Relaxed crystal structures

WSe5 (R3m), relaxed in r2SCAN+rVV10:
{"group": "R3m", "cell": {"a": 3.466, "c": 38.678}, "sites": [["W", "3a", 0, 0, 0], ["Se", "3a", 0, 0, 0.1239], ["Se", "3a", 0, 0, 0.2917], ["Se", "3a", 0, 0, 0.375], ["Se", "3a", 0, 0, 0.5001], ["Se", "3a", 0, 0, 0.8764]]}

WSe5 (P21), relaxed in r2SCAN+rVV10:
{"group": "P2_1", "cell": {"a": 9.917, "b": 11.587, "c": 15.687, "beta": 97.04}, "sites": [["W", "2a", 0.0003, 0.0013, 0.0005], ["W", "2a", 0.3339, 0, 0.0005], ["W", "2a", 0.6662, 0, 0.0008], ["W", "2a", 0.1664, 0.2506, 0.0017], ["W", "2a", 0.5005, 0.2512, 0.0016], ["W", "2a", 0.8342, 0.2495, 0.0015], ["Se", "2a", 0.0214, 0.1666, 0.1086], ["Se", "2a", 0.3544, 0.1665, 0.108], ["Se", "2a", 0.6873, 0.1658, 0.1075], ["Se", "2a", 0.1871, 0.4188, 0.1061], ["Se", "2a", 0.5208, 0.4181, 0.1071], ["Se", "2a", 0.8541, 0.4177, 0.1066], ["Se", "2a", 0.9801, 0.1672, 0.8943], ["Se", "2a", 0.3133, 0.1676, 0.8962], ["Se", "2a", 0.6457, 0.1668, 0.8951], ["Se", "2a", 0.1454, 0.4158, 0.8938], ["Se", "2a", 0.4795, 0.4155, 0.8929], ["Se", "2a", 0.8132, 0.4147, 0.8949], ["Se", "2a", -0.0408, 0.084, 0.367], ["Se", "2a", 0.1413, 0.9617, 0.4293], ["Se", "2a", 0.2792, 0.964, 0.3168], ["Se", "2a", 0.4647, 0.0854, 0.3711], ["Se", "2a", 0.6444, 0.958, 0.4282], ["Se", "2a", 0.7763, 0.959, 0.3127], ["Se", "2a", -0.0354, 0.4188, 0.3691], ["Se", "2a", 0.1437, 0.2908, 0.4263], ["Se", "2a", 0.2804, 0.2897, 0.3135], ["Se", "2a", 0.461, 0.4171, 0.3681], ["Se", "2a", 0.6453, 0.2949, 0.4259], ["Se", "2a", 0.7794, 0.2981, 0.3114], ["Se", "2a", -0.0384, 0.7508, 0.3722], ["Se", "2a", 0.1444, 0.6266, 0.4295], ["Se", "2a", 0.2754, 0.6291, 0.3134], ["Se", "2a", 0.4602, 0.7511, 0.3696], ["Se", "2a", 0.6401, 0.626, 0.4313], ["Se", "2a", 0.7787, 0.6256, 0.3194]]}

WSe5 (P1), relaxed in r2SCAN+rVV10:
{"group": "P1", "cell": {"a": 6.61, "b": 8.884, "c": 30.512, "alpha": 99.4, "beta": 90.19, "gamma": 79.76}, "sites": [["W", "1a", 0, 0, 0.108], ["W", "1a", 0.5014, -0.0001, 0.1077], ["W", "1a", 0.166, 0.3333, 0.1079], ["W", "1a", 0.6667, 0.3335, 0.1077], ["W", "1a", 0.3339, 0.6669, 0.1081], ["W", "1a", 0.8337, 0.6667, 0.1081], ["W", "1a", 0.2494, -0.0149, 0.8905], ["W", "1a", 0.7488, -0.0151, 0.8907], ["W", "1a", 0.4154, 0.3183, 0.8903], ["W", "1a", 0.9144, 0.3186, 0.8906], ["W", "1a", 0.5823, 0.6514, 0.8904], ["W", "1a", 0.0823, 0.6518, 0.8904], ["Se", "1a", 0.2295, 0.08, 0.053], ["Se", "1a", 0.7302, 0.0802, 0.0528], ["Se", "1a", 0.3953, 0.4138, 0.0529], ["Se", "1a", 0.8959, 0.414, 0.0529], ["Se", "1a", 0.5633, 0.7465, 0.053], ["Se", "1a", 0.063, 0.7468, 0.0531], ["Se", "1a", 0.2174, 0.1426, 0.1625], ["Se", "1a", 0.7157, 0.1448, 0.1626], ["Se", "1a", 0.3821, 0.476, 0.1626], ["Se", "1a", 0.8816, 0.4768, 0.163], ["Se", "1a", 0.5498, 0.811, 0.1629], ["Se", "1a", 0.0497, 0.8101, 0.1631], ["Se", "1a", 0.0203, -0.0952, 0.9455], ["Se", "1a", 0.5196, -0.0957, 0.9455], ["Se", "1a", 0.1861, 0.2384, 0.9454], ["Se", "1a", 0.6854, 0.2384, 0.9455], ["Se", "1a", 0.3529, 0.5713, 0.9452], ["Se", "1a", 0.8529, 0.5719, 0.9454], ["Se", "1a", 0.0331, -0.1574, 0.8357], ["Se", "1a", 0.5341, -0.159, 0.8355], ["Se", "1a", 0.198, 0.1754, 0.8357], ["Se", "1a", 0.6999, 0.1736, 0.8357], ["Se", "1a", 0.3663, 0.5081, 0.8352], ["Se", "1a", 0.8667, 0.5082, 0.8355], ["Se", "1a", 0.1254, 0.0199, 0.2971], ["Se", "1a", 0.4584, 0.3517, 0.2972], ["Se", "1a", 0.7936, 0.6882, 0.2988], ["Se", "1a", 0.229, 0.7864, 0.3272], ["Se", "1a", 0.5627, 0.1142, 0.3254], ["Se", "1a", 0.8958, 0.4514, 0.3275], ["Se", "1a", 0.8001, -0.0017, 0.2667], ["Se", "1a", 0.1291, 0.3374, 0.2678], ["Se", "1a", 0.4672, 0.6691, 0.2689], ["Se", "1a", 0.2686, 0.1899, 0.4327], ["Se", "1a", 0.6029, 0.5232, 0.4334], ["Se", "1a", 0.9355, 0.8566, 0.4335], ["Se", "1a", 0.3716, -0.0449, 0.4621], ["Se", "1a", 0.7057, 0.2862, 0.4616], ["Se", "1a", 0.04, 0.6202, 0.4618], ["Se", "1a", 0.9418, 0.1723, 0.402], ["Se", "1a", 0.2767, 0.5067, 0.4022], ["Se", "1a", 0.6084, 0.8398, 0.4027], ["Se", "1a", 0.0778, 0.028, 0.5687], ["Se", "1a", 0.4121, 0.3605, 0.5676], ["Se", "1a", 0.7456, 0.6938, 0.5688], ["Se", "1a", 0.1821, 0.793, 0.5978], ["Se", "1a", 0.514, 0.126, 0.5971], ["Se", "1a", 0.8487, 0.4564, 0.5969], ["Se", "1a", 0.751, 0.0098, 0.538], ["Se", "1a", 0.0845, 0.3436, 0.5371], ["Se", "1a", 0.4182, 0.6784, 0.5382], ["Se", "1a", 0.2159, 0.1999, 0.7057], ["Se", "1a", 0.5497, 0.5337, 0.7041], ["Se", "1a", 0.8858, 0.8636, 0.7065], ["Se", "1a", 0.3297, -0.0361, 0.7329], ["Se", "1a", 0.6556, 0.2979, 0.7319], ["Se", "1a", -0.0067, 0.6204, 0.7302], ["Se", "1a", 0.8932, 0.1785, 0.6735], ["Se", "1a", 0.2289, 0.5114, 0.6708], ["Se", "1a", 0.5631, 0.849, 0.6733]]}

WSe5 (P21), relaxed in r2SCAN+rVV10:
{"group": "P2_1", "cell": {"a": 5.813, "b": 6.322, "c": 17.594, "beta": 101.62}, "sites": [["W", "2a", 0.6721, 0.018, 0.3073], ["W", "2a", 0.6717, 0.4479, 0.3078], ["Se", "2a", 1.0487, 0.2328, 0.3601], ["Se", "2a", 0.2952, 0.2335, 0.2547], ["Se", "2a", 0.6386, 0.2322, 0.4265], ["Se", "2a", 0.7008, 0.2347, 0.1887], ["Se", "2a", 0.8282, 0.7333, 0.4185], ["Se", "2a", 0.5173, 0.733, 0.1965], ["Se", "2a", 0.427, 0.7334, 0.3707], ["Se", "2a", 0.9181, 0.7312, 0.244], ["Se", "2a", 0.0109, -0.0374, 0.0702], ["Se", "2a", 0.2172, 0.2219, 0.0133]]}

TaSe5 (P21), no spin, relaxed in r2SCAN+rVV10:
{"group": "P2_1", "cell": {"a": 5.767, "b": 6.429, "c": 17.335, "beta": 95.85}, "sites": [["Ta", "2a", 0.6413, 0.0008, 0.3051], ["Ta", "2a", 0.6421, 0.518, 0.3058], ["Se", "2a", 0.9608, 0.2588, 0.3744], ["Se", "2a", 0.321, 0.2608, 0.2355], ["Se", "2a", 0.5916, 0.2588, 0.423], ["Se", "2a", 0.6895, 0.2596, 0.1873], ["Se", "2a", 0.7789, 0.7597, 0.422], ["Se", "2a", 0.5091, 0.7589, 0.1892], ["Se", "2a", 0.3175, 0.7595, 0.3587], ["Se", "2a", 0.9671, 0.7586, 0.2527], ["Se", "2a", 0.0648, -0.0266, 0.069], ["Se", "2a", 0.1983, 0.2085, -0.0192]]}

WSe4 (C2/m), no spin, relaxed in r2SCAN+rVV10:
{"group": "I2/m", "cell": {"a": 5.804, "b": 6.333, "c": 13.296, "beta": 93.88}, "sites": [["W", "4g", 0, 0.2149, 0], ["Se", "4i", 0.3556, 0, 0.0684], ["Se", "4i", 0.9186, 0, 0.1545], ["Se", "4i", 0.1106, 0.5, 0.1442], ["Se", "4i", 0.7288, 0.5, 0.0818]]}

WSe5 (P1), relaxed in r2SCAN+rVV10:
{"group": "P1", "cell": {"a": 5.837, "b": 9.859, "c": 30.337, "alpha": 85.84, "beta": 84.44, "gamma": 88.06}, "sites": [["W", "1a", 0, 0, 0.108], ["W", "1a", 0.0008, 0.3339, 0.1082], ["W", "1a", 0, 0.6675, 0.1078], ["W", "1a", 0.4996, 0.1665, 0.1083], ["W", "1a", 0.5008, 0.4991, 0.1078], ["W", "1a", 0.5012, 0.8337, 0.1079], ["W", "1a", 0.4421, 0.0443, 0.8908], ["W", "1a", 0.442, 0.3781, 0.8905], ["W", "1a", 0.4433, 0.7117, 0.8906], ["W", "1a", 0.9416, 0.2124, 0.8909], ["W", "1a", 0.9428, 0.5451, 0.8904], ["W", "1a", 0.9419, 0.8785, 0.8908], ["Se", "1a", 0.3589, 0.0133, 0.053], ["Se", "1a", 0.3588, 0.3457, 0.053], ["Se", "1a", 0.3596, 0.6797, 0.0529], ["Se", "1a", 0.8585, 0.1802, 0.0532], ["Se", "1a", 0.8598, 0.5131, 0.0529], ["Se", "1a", 0.8592, 0.847, 0.0528], ["Se", "1a", 0.3037, -0.0111, 0.163], ["Se", "1a", 0.3052, 0.3228, 0.1634], ["Se", "1a", 0.3066, 0.6557, 0.1622], ["Se", "1a", 0.8056, 0.1565, 0.163], ["Se", "1a", 0.8047, 0.4912, 0.1627], ["Se", "1a", 0.8051, 0.8233, 0.1631], ["Se", "1a", 0.083, 0.0322, 0.9457], ["Se", "1a", 0.0838, 0.366, 0.9456], ["Se", "1a", 0.0841, 0.6985, 0.9455], ["Se", "1a", 0.5826, 0.1986, 0.9457], ["Se", "1a", 0.5842, 0.5316, 0.9454], ["Se", "1a", 0.5836, 0.8648, 0.9457], ["Se", "1a", 0.1362, 0.0564, 0.8361], ["Se", "1a", 0.1374, 0.3888, 0.8354], ["Se", "1a", 0.139, 0.7229, 0.8359], ["Se", "1a", 0.6371, 0.2207, 0.836], ["Se", "1a", 0.6377, 0.5553, 0.8354], ["Se", "1a", 0.6381, 0.8886, 0.8355], ["Se", "1a", -0.0323, 0.1245, 0.2998], ["Se", "1a", 0.2994, 0.4638, 0.2971], ["Se", "1a", 0.6312, 0.7935, 0.3005], ["Se", "1a", 0.0007, 0.8028, 0.3287], ["Se", "1a", 0.3402, 0.1382, 0.3266], ["Se", "1a", 0.6731, 0.4686, 0.3241], ["Se", "1a", 0.5382, 0.0147, 0.2699], ["Se", "1a", -0.1315, 0.3425, 0.2674], ["Se", "1a", 0.1955, 0.6873, 0.2693], ["Se", "1a", 0.1923, 0.314, 0.433], ["Se", "1a", 0.5253, 0.6478, 0.433], ["Se", "1a", 0.8587, 0.9814, 0.4334], ["Se", "1a", 0.2295, -0.0088, 0.4608], ["Se", "1a", 0.563, 0.3248, 0.4603], ["Se", "1a", -0.1028, 0.6572, 0.4598], ["Se", "1a", 0.7591, 0.2027, 0.4024], ["Se", "1a", 0.0922, 0.5349, 0.4018], ["Se", "1a", 0.4251, 0.8699, 0.4025], ["Se", "1a", 0.0839, 0.1684, 0.567], ["Se", "1a", 0.4173, 0.5018, 0.5669], ["Se", "1a", 0.7503, 0.8352, 0.5673], ["Se", "1a", 0.1213, 0.8453, 0.5945], ["Se", "1a", 0.4546, 0.1793, 0.5944], ["Se", "1a", 0.7881, 0.5113, 0.5943], ["Se", "1a", 0.6504, 0.0569, 0.5365], ["Se", "1a", -0.0163, 0.3898, 0.5362], ["Se", "1a", 0.317, 0.7239, 0.5364], ["Se", "1a", 0.3118, 0.3616, 0.7022], ["Se", "1a", 0.6403, 0.6954, 0.7022], ["Se", "1a", 0.9784, 1.0281, 0.7056], ["Se", "1a", 0.3556, 0.0327, 0.7293], ["Se", "1a", 0.6883, 0.3755, 0.7258], ["Se", "1a", 0.0148, 0.6981, 0.7272], ["Se", "1a", 0.8829, 0.2449, 0.6706], ["Se", "1a", 0.2109, 0.5788, 0.6688], ["Se", "1a", 0.5485, 0.916, 0.6702]]}

WSe5 (P1), relaxed in r2SCAN+rVV10:
{"group": "P1", "cell": {"a": 5.67, "b": 9.884, "c": 33.876, "alpha": 86.57, "beta": 86.69, "gamma": 90}, "sites": [["W", "1a", 0, 0, 0.101], ["W", "1a", 0.0001, 0.3337, 0.1008], ["W", "1a", -0.0004, 0.6667, 0.1008], ["W", "1a", 0.5004, 0.1666, 0.1008], ["W", "1a", 0.5014, 0.5006, 0.1005], ["W", "1a", 0.4992, 0.8337, 0.1009], ["W", "1a", 0.3999, 0.0402, 0.9052], ["W", "1a", 0.3997, 0.3734, 0.9056], ["W", "1a", 0.4005, 0.7071, 0.9054], ["W", "1a", 0.9003, 0.2071, 0.9056], ["W", "1a", 0.9018, 0.54, 0.9057], ["W", "1a", 0.8998, 0.8737, 0.9054], ["Se", "1a", 0.3503, 0.0104, 0.0514], ["Se", "1a", 0.3513, 0.3435, 0.0512], ["Se", "1a", 0.3505, 0.6774, 0.0512], ["Se", "1a", 0.8513, 0.1767, 0.0514], ["Se", "1a", 0.852, 0.5104, 0.0511], ["Se", "1a", 0.8503, 0.8439, 0.0514], ["Se", "1a", 0.3166, -0.0097, 0.1506], ["Se", "1a", 0.3188, 0.3243, 0.1498], ["Se", "1a", 0.3169, 0.656, 0.1502], ["Se", "1a", 0.8168, 0.1568, 0.1504], ["Se", "1a", 0.8168, 0.4899, 0.1503], ["Se", "1a", 0.815, 0.823, 0.1503], ["Se", "1a", 0.0496, 0.03, 0.9549], ["Se", "1a", 0.0496, 0.3631, 0.9553], ["Se", "1a", 0.0501, 0.6972, 0.955], ["Se", "1a", 0.549, 0.1963, 0.955], ["Se", "1a", 0.5498, 0.5303, 0.955], ["Se", "1a", 0.5491, 0.8637, 0.9549], ["Se", "1a", 0.0818, 0.0507, 0.856], ["Se", "1a", 0.0839, 0.3837, 0.856], ["Se", "1a", 0.0833, 0.7171, 0.856], ["Se", "1a", 0.5837, 0.2178, 0.856], ["Se", "1a", 0.5857, 0.5496, 0.8564], ["Se", "1a", 0.5837, 0.8837, 0.8556], ["Se", "1a", 0.117, -0.0657, 0.2923], ["Se", "1a", 0.819, 0.0892, 0.2722], ["Se", "1a", 0.0571, 0.2635, 0.2413], ["Se", "1a", 0.112, 0.4286, 0.2875], ["Se", "1a", 0.8472, 0.6024, 0.2666], ["Se", "1a", 0.1145, 0.7745, 0.2436], ["Se", "1a", 0.5715, -0.0326, 0.3856], ["Se", "1a", 0.3108, 0.1361, 0.3612], ["Se", "1a", 0.6004, 0.3019, 0.3389], ["Se", "1a", 0.5707, 0.4697, 0.3853], ["Se", "1a", 0.3075, 0.6346, 0.3593], ["Se", "1a", 0.5963, 0.8014, 0.3382], ["Se", "1a", 0.0485, 0.0025, 0.4791], ["Se", "1a", 0.7761, 0.1686, 0.4567], ["Se", "1a", 0.0552, 0.3368, 0.4325], ["Se", "1a", 0.0432, 0.5034, 0.4795], ["Se", "1a", 0.7736, 0.6702, 0.4568], ["Se", "1a", 0.057, 0.8355, 0.4321], ["Se", "1a", 0.5076, 0.0407, 0.5741], ["Se", "1a", 0.2415, 0.2061, 0.5494], ["Se", "1a", 0.5272, 0.3728, 0.5266], ["Se", "1a", 0.5067, 0.5394, 0.5737], ["Se", "1a", 0.2443, 0.7075, 0.5495], ["Se", "1a", 0.5319, 0.8738, 0.5271], ["Se", "1a", -0.0166, 0.0746, 0.6679], ["Se", "1a", 0.7091, 0.2415, 0.647], ["Se", "1a", -0.0102, 0.4065, 0.6209], ["Se", "1a", -0.0123, 0.5744, 0.6673], ["Se", "1a", 0.7127, 0.7399, 0.6451], ["Se", "1a", -0.0102, 0.9085, 0.6206], ["Se", "1a", 0.4361, 0.1027, 0.7626], ["Se", "1a", 0.1844, 0.274, 0.739], ["Se", "1a", 0.464, 0.448, 0.7185], ["Se", "1a", 0.3747, 0.6121, 0.765], ["Se", "1a", 0.1599, 0.7871, 0.7341], ["Se", "1a", 0.4726, -0.058, 0.7142]]}

WSe5 (P-1), relaxed in r2SCAN+rVV10:
{"group": "P-1", "cell": {"a": 6.595, "b": 8.891, "c": 30.844, "alpha": 98.54, "beta": 90.17, "gamma": 79.87}, "sites": [["W", "2i", 0.8766, 0.0017, 0.1074], ["W", "2i", 0.3779, 0.0017, 0.1071], ["W", "2i", 0.0429, 0.3351, 0.1074], ["W", "2i", 0.5434, 0.3353, 0.1072], ["W", "2i", 0.2111, 0.6685, 0.1075], ["W", "2i", 0.7106, 0.6684, 0.1075], ["Se", "2i", 0.1053, 0.0849, 0.0531], ["Se", "2i", 0.6061, 0.0852, 0.0529], ["Se", "2i", 0.2716, 0.4186, 0.0531], ["Se", "2i", 0.7721, 0.4187, 0.0531], ["Se", "2i", 0.4397, 0.7513, 0.0531], ["Se", "2i", 0.9394, 0.7515, 0.0533], ["Se", "2i", 0.0944, 0.1414, 0.1613], ["Se", "2i", 0.5928, 0.1434, 0.1614], ["Se", "2i", 0.2596, 0.4752, 0.1615], ["Se", "2i", 0.7593, 0.4756, 0.1618], ["Se", "2i", 0.4274, 0.8102, 0.1616], ["Se", "2i", 0.9277, 0.8089, 0.1618], ["Se", "2i", 0.0395, 0.015, 0.2935], ["Se", "2i", 0.3736, 0.348, 0.2943], ["Se", "2i", 0.7078, 0.6838, 0.2953], ["Se", "2i", 0.1428, 0.7808, 0.3237], ["Se", "2i", 0.4766, 0.1096, 0.3224], ["Se", "2i", 0.8099, 0.4476, 0.3245], ["Se", "2i", 0.7113, -0.0035, 0.2641], ["Se", "2i", 0.0424, 0.3354, 0.2657], ["Se", "2i", 0.3798, 0.6651, 0.2661], ["Se", "2i", 0.1864, 0.1837, 0.4292], ["Se", "2i", 0.5208, 0.5169, 0.4297], ["Se", "2i", 0.8531, 0.85, 0.4297], ["Se", "2i", 0.294, 0.947, 0.4567], ["Se", "2i", 0.6282, 0.2786, 0.4563], ["Se", "2i", 0.9623, 0.6123, 0.4564], ["Se", "2i", 0.8599, 0.1649, 0.3976], ["Se", "2i", 0.1946, 0.4993, 0.3977], ["Se", "2i", 0.5259, 0.8323, 0.3982]]}

WSe5 (P-3), relaxed in r2SCAN+rVV10:
{"group": "P-3", "cell": {"a": 6.802, "c": 29.276}, "sites": [["W", "6g", 0.1671, 0.3329, 0.111], ["W", "2d", "2/3", "1/3", 0.1105], ["Se", "6g", 0.3327, 0.1658, 0.0551], ["Se", "2d", "1/3", "2/3", 0.0553], ["Se", "6g", 0.3347, 0.1661, 0.1665], ["Se", "2d", "1/3", "2/3", 0.1666], ["Se", "6g", 0.2324, 0.3463, 0.2765], ["Se", "6g", 0.345, 0.1128, 0.3125], ["Se", "6g", 0.5665, 0.0112, 0.4134], ["Se", "6g", 0.6779, 0.778, 0.4496]]}

WSe5 (P-1), relaxed in r2SCAN+rVV10:
{"group": "P-1", "cell": {"a": 5.704, "b": 6.597, "c": 34.237, "alpha": 88.76, "beta": 85.95, "gamma": 89.94}, "sites": [["W", "2i", 0.2083, 0.1149, 0.0978], ["W", "2i", 0.2093, 0.6138, 0.0979], ["W", "2i", 0.291, 0.135, 0.902], ["W", "2i", 0.2917, 0.6361, 0.9019], ["Se", "2i", 0.1042, 0.3804, 0.9507], ["Se", "2i", 0.1046, 0.8799, 0.9509], ["Se", "2i", 0.1296, 0.5336, 0.6841], ["Se", "2i", 0.1414, 0.4621, 0.7513], ["Se", "2i", 0.1448, 0.3909, 0.8533], ["Se", "2i", 0.1448, 0.8912, 0.853], ["Se", "2i", 0.1732, 0.8861, 0.68], ["Se", "2i", 0.185, 0.5043, 0.438], ["Se", "2i", 0.2223, 0.4817, 0.5463], ["Se", "2i", 0.281, 0.1564, 0.52], ["Se", "2i", 0.2631, 0.6981, 0.3802], ["Se", "2i", 0.3007, 0.9656, 0.5784], ["Se", "2i", 0.3033, 0.0235, 0.4068], ["Se", "2i", 0.3539, 0.3579, 0.1469], ["Se", "2i", 0.3539, 0.8596, 0.1464], ["Se", "2i", 0.3965, 0.3699, 0.0491], ["Se", "2i", 0.3961, 0.8697, 0.0491], ["Se", "2i", 0.4298, 0.0583, 0.3084], ["Se", "2i", 0.4449, 0.9742, 0.242], ["Se", "2i", 0.4599, 0.6198, 0.2443]]}
